Relaxed structures: P-3m1 Ta2C(01-11) on C2/m HgCdO2(010)

2 cells of Ta2C(01-11) on 1 of HgCdO2(010), with [11-2-3] along [100]; the film is strained by +5.0% and +2.9% in the plane and −2.4% along its normal. The learned potential PET-MAD placed the film on the substrate, for up to three pairs of terminations. DFT then relaxed up to 6 Å on each side of the interface, with the rest of the substrate held and the rest of the film rigid, and the same atoms of each slab alone.

The interface (10 C, 13 Cd, 13 Hg, 26 O and 20 Ta atoms), relaxed in r2SCAN+rVV10:
82
Lattice="6.0187 0 0 1.6151 6.2609 0 0 0 46.08" pbc="T T F"
O 5.606 1.91 6.888
O 2.026 4.288 6.857
Hg 1.619 6.232 6.853
Cd 3.819 3.108 7.04
Cd 0.809 3.113 8.456
O 2.738 1.934 8.611
O 4.903 4.299 8.598
Hg 4.627 6.247 8.592
O 5.815 1.959 10.27
Cd 3.818 3.126 10.297
O 1.82 4.291 10.259
Hg 1.616 6.256 10.277
Hg 3.009 0 11.992
O 2.813 1.982 11.992
Cd 0.808 3.13 11.992
O 4.821 4.279 11.992
Hg 0 0 13.724
O 5.822 1.982 13.724
Cd 3.817 3.13 13.724
O 1.812 4.279 13.724
Hg 3.009 0 15.456
O 2.813 1.982 15.456
Cd 0.808 3.13 15.456
O 4.821 4.279 15.456
Hg 0 0 17.187
O 5.822 1.982 17.187
Cd 3.817 3.13 17.187
O 1.812 4.279 17.187
Hg 3.009 0 18.919
O 2.813 1.982 18.919
Cd 0.808 3.13 18.919
O 4.821 4.279 18.919
Hg 0 0 20.65
O 5.822 1.982 20.65
Cd 3.817 3.13 20.65
O 1.812 4.279 20.65
Hg 3.009 0 22.382
O 2.813 1.982 22.382
Cd 0.808 3.13 22.382
O 4.821 4.279 22.382
O 5.843 1.855 24.031
Cd 3.837 3.1 24.023
Hg 1.617 6.126 24.061
O 1.784 4.128 24.203
Cd 6.602 3.088 25.768
O 4.65 3.96 25.862
Hg 3.771 0.407 26.296
Hg 2.508 6.118 26.884
Cd 3.555 3.469 27.531
O 1.555 2.474 27.59
O 6.471 4.571 28.937
O 5.607 1.198 28.965
Ta 1.236 2.475 29.526
C 3.129 3.695 29.835
Ta 1.986 5.677 29.809
C 2.293 0.547 29.874
Ta 4.938 4.896 30.147
Ta 4.107 1.725 30.159
Ta 1.999 0.654 32.1
Ta 2.797 3.754 32.078
C 4.696 4.936 32.246
C 3.901 1.805 32.25
Ta 5.832 2.961 32.398
Ta 6.651 6.085 32.394
Ta 3.716 1.867 34.383
Ta 4.523 4.997 34.383
C 5.618 3.01 34.549
C 6.426 6.141 34.549
Ta 0.694 1.021 34.714
Ta 1.502 4.152 34.714
Ta 5.405 3.048 36.7
Ta 6.213 6.178 36.7
C 0.491 1.091 36.869
C 1.298 4.222 36.869
Ta 2.39 2.264 36.952
Ta 3.198 5.394 36.952
Ta 0.414 1.109 38.949
Ta 1.222 4.239 38.949
Ta 3.274 0.383 39.161
C 2.268 2.309 39.241
Ta 4.082 3.513 39.161
C 3.075 5.439 39.241

The slab of C2/m HgCdO2(010) alone (13 Cd, 13 Hg and 26 O atoms), relaxed in r2SCAN+rVV10:
52
Lattice="6.0187 0 0 1.6151 6.2609 0 0 0 34.56" pbc="T T F"
Hg 1.619 6.232 6.946
O 5.606 1.91 6.981
O 2.026 4.288 6.95
Cd 3.819 3.108 7.133
Cd 0.809 3.113 8.549
O 2.738 1.934 8.704
O 4.903 4.299 8.691
Hg 4.627 6.247 8.685
O 5.815 1.959 10.363
Cd 3.818 3.126 10.39
O 1.82 4.291 10.352
Hg 1.616 6.256 10.37
Hg 3.009 0 12.085
O 2.813 1.982 12.085
Cd 0.808 3.13 12.085
O 4.821 4.279 12.085
Hg 0 0 13.817
O 5.822 1.982 13.817
Cd 3.817 3.13 13.817
O 1.812 4.279 13.817
Hg 3.009 0 15.549
O 2.813 1.982 15.549
Cd 0.808 3.13 15.549
O 4.821 4.279 15.549
Hg 0 0 17.28
O 5.822 1.982 17.28
Cd 3.817 3.13 17.28
O 1.812 4.279 17.28
Hg 3.009 0 19.012
O 2.813 1.982 19.012
Cd 0.808 3.13 19.012
O 4.821 4.279 19.012
Hg 0 0 20.744
O 5.822 1.982 20.744
Cd 3.817 3.13 20.744
O 1.812 4.279 20.744
Hg 3.009 0 22.475
O 2.813 1.982 22.475
Cd 0.808 3.13 22.475
O 4.821 4.279 22.475
Hg 6.018 0.004 24.192
O 5.813 1.974 24.206
Cd 3.815 3.134 24.164
O 1.819 4.295 24.2
Hg 3.007 0.01 25.87
O 2.735 1.961 25.868
O 4.896 4.32 25.861
Cd 6.825 3.142 25.991
Cd 3.815 3.146 27.435
Hg 6.017 0.017 27.588
O 5.603 1.958 27.586
O 2.029 4.337 27.578

The strained slab of P-3m1 Ta2C(01-11) alone (10 C and 20 Ta atoms), relaxed in r2SCAN+rVV10:
30
Lattice="6.0187 0 0 1.6151 6.2609 0 0 0 22.4" pbc="T T F"
C 2.229 0.491 6.451
C 3.037 3.622 6.451
Ta 1.204 2.427 6.567
Ta 2.011 5.558 6.567
Ta 4.06 1.688 6.773
Ta 4.867 4.819 6.773
Ta 2.06 0.557 8.755
Ta 2.868 3.687 8.755
C 3.97 1.72 8.881
C 4.778 4.85 8.881
Ta 5.885 2.888 9.054
Ta 6.693 6.019 9.054
Ta 3.764 1.796 11.034
Ta 4.571 4.926 11.034
C 5.666 2.939 11.2
C 6.474 6.07 11.2
Ta 0.742 0.951 11.364
Ta 1.55 4.081 11.364
Ta 5.453 2.977 13.35
Ta 6.261 6.108 13.35
C 0.539 1.02 13.519
C 1.346 4.151 13.519
Ta 2.438 2.193 13.602
Ta 3.246 5.323 13.602
Ta 0.462 1.038 15.599
Ta 1.27 4.168 15.599
Ta 3.322 0.312 15.811
Ta 4.13 3.442 15.811
C 2.316 2.238 15.892
C 3.123 5.369 15.892
